Relaxed point defects in WSc2Al3 (P4332)

Each is one defect in a periodic cell, named by the atoms that it adds and removes. Nearby atoms may have rearranged, and its site needn't be the most stable one. Unless it was free, the lattice is the bulk crystal's, which may come from another functional.

One Sc vacancy (Al24Sc15W8), relaxed in r2SCAN:
47
Lattice="7.5763 7.5763 0 7.5763 0 7.5763 -15.1526 -15.1526 -15.1526" pbc="T T T"
Sc -13.348 -13.348 -13.348
Sc -9.429 -9.492 -13.23
W -6.633 -8.501 -12.355
Al -10.384 -12.266 -12.311
Sc -7.614 -11.286 -11.394
Sc -3.874 -7.613 -11.337
Al -8.52 -8.575 -10.482
W -10.413 -10.413 -10.413
Al -6.537 -6.701 -10.407
Al -4.69 -4.735 -10.384
Sc -5.664 -9.397 -9.56
Sc -1.916 -5.654 -9.429
Al -3.013 -8.547 -8.631
Al -6.621 -12.302 -8.516
W -4.675 -6.571 -8.504
Al -0.999 -2.906 -8.52
Sc -3.71 -3.818 -7.614
Sc -7.479 -7.479 -7.479
Al -4.782 -8.451 -6.616
Al -2.869 -6.584 -6.606
W -0.925 -4.779 -6.633
Al 0.875 -2.831 -6.537
Sc -5.701 -5.701 -5.701
Sc -1.821 -1.983 -5.664
Al -0.939 -6.621 -4.725
Al -2.767 -4.648 -4.721
Al 2.842 -2.807 -4.69
W 1.005 -0.927 -4.675
Sc -0.037 -3.761 -3.874
Sc 3.758 -0.037 -3.71
Al -0.97 -1.055 -3.013
Al 0.993 0.97 -2.869
W -2.824 -2.824 -2.824
Al 2.929 2.856 -2.767
Sc 1.922 -1.852 -1.916
Sc 5.593 1.912 -1.821
Al 4.67 -0.943 -0.999
Al 6.522 4.563 -0.97
Al 0.961 -4.782 -0.875
W 2.797 0.944 -0.925
Sc 3.815 3.703 -0.037
Al 4.746 1.039 0.875
Al 2.851 -0.939 0.955
W 6.649 2.901 1.005
Al 8.546 4.707 0.993
Al 6.701 0.961 2.794
Al 10.432 4.81 2.929

One W vacancy (Al24Sc16W7), relaxed in r2SCAN:
47
Lattice="7.5763 7.5763 0 7.5763 0 7.5763 -15.1526 -15.1526 -15.1526" pbc="T T T"
Sc -15.061 -15.061 -15.061
Sc -13.295 -13.295 -13.295
Sc -9.357 -9.501 -13.315
Al -10.375 -12.252 -12.313
W -6.656 -8.552 -12.313
Sc -3.824 -7.602 -11.315
Al -8.522 -8.583 -10.459
Al -6.572 -6.686 -10.417
Al -4.676 -4.737 -10.375
Sc -5.657 -9.434 -9.52
Sc -1.924 -5.738 -9.357
Al -2.908 -8.54 -8.575
Al -6.63 -12.357 -8.479
W -4.707 -6.603 -8.521
Al -1.006 -2.883 -8.522
Sc -7.54 -7.54 -7.54
Sc -3.758 -3.901 -7.52
Al -2.841 -6.607 -6.651
W -0.976 -4.737 -6.656
Al -4.78 -8.478 -6.629
Al 0.89 -2.841 -6.572
Sc -5.773 -5.773 -5.773
Sc -1.858 -1.944 -5.657
Al -0.902 -6.63 -4.781
Al -2.774 -4.683 -4.718
Al 2.84 -2.799 -4.676
W 0.974 -0.945 -4.707
Sc -0.026 -3.738 -3.824
Sc 3.675 0.056 -3.758
Al -0.964 -0.999 -2.908
W -2.841 -2.841 -2.841
Al 0.969 0.925 -2.841
Al 2.893 2.858 -2.774
Sc 1.838 -1.781 -1.924
Sc 5.632 1.92 -1.858
Al 4.693 -0.945 -1.006
W 2.839 0.92 -0.976
Al 6.578 4.668 -0.964
Al 0.948 -4.78 -0.902
Sc 3.838 3.752 -0.026
Al 2.796 -0.902 0.946
Al 4.735 1.004 0.89
W 6.631 2.87 0.974
Al 8.501 4.735 0.969
Al 6.675 0.948 2.797
Al 10.434 4.802 2.893
Sc 7.633 3.819 3.675

One Al vacancy (Al23Sc16W8), relaxed in r2SCAN:
47
Lattice="7.5763 7.5763 0 7.5763 0 7.5763 -15.1526 -15.1526 -15.1526" pbc="T T T"
Sc -13.264 -13.3 -13.297
Sc -9.419 -9.504 -13.212
Al -10.357 -12.277 -12.299
W -6.568 -8.496 -12.276
Sc -7.654 -11.268 -11.43
Al -8.515 -8.609 -10.496
Al -6.565 -6.664 -10.356
W -2.832 -2.855 -10.391
Al -4.683 -4.733 -10.339
Sc -5.619 -9.508 -9.566
Sc -9.416 -13.131 -9.424
Al -6.603 -12.361 -8.451
Al -2.859 -8.533 -8.533
Al -0.973 -2.871 -8.511
Sc -3.716 -3.751 -7.57
Sc 0.04 -7.483 -7.524
Al -2.822 -6.583 -6.677
Al -4.756 -8.476 -6.604
W -0.962 -4.724 -6.628
Al 0.92 -2.848 -6.57
Sc -1.814 -1.98 -5.597
Al -0.878 -6.642 -4.79
Al -2.786 -4.684 -4.714
Al 2.871 -2.794 -4.687
W 0.965 -0.946 -4.73
Sc -0.026 -3.751 -3.773
Sc 3.754 -0.043 -3.751
Al -0.95 -0.966 -2.888
Al 1.004 0.898 -2.83
Al 2.924 2.829 -2.782
Sc 1.925 -1.887 -1.907
Sc 5.676 1.928 -1.847
Al -0.977 -2.933 -1.002
Al 4.698 -0.951 -0.991
W 2.846 0.93 -0.963
W 0.957 -4.825 -0.843
Sc 3.832 3.761 -0.084
Sc 7.558 -0.004 0.123
Al 4.731 0.996 0.888
W 6.714 2.785 0.854
Al 2.81 -0.872 0.957
Al 8.518 4.731 0.993
Sc 9.395 1.858 1.901
Al 6.692 0.95 2.802
Al 10.43 4.767 2.874
Sc 3.792 -0.075 3.743
W 12.268 4.808 4.734
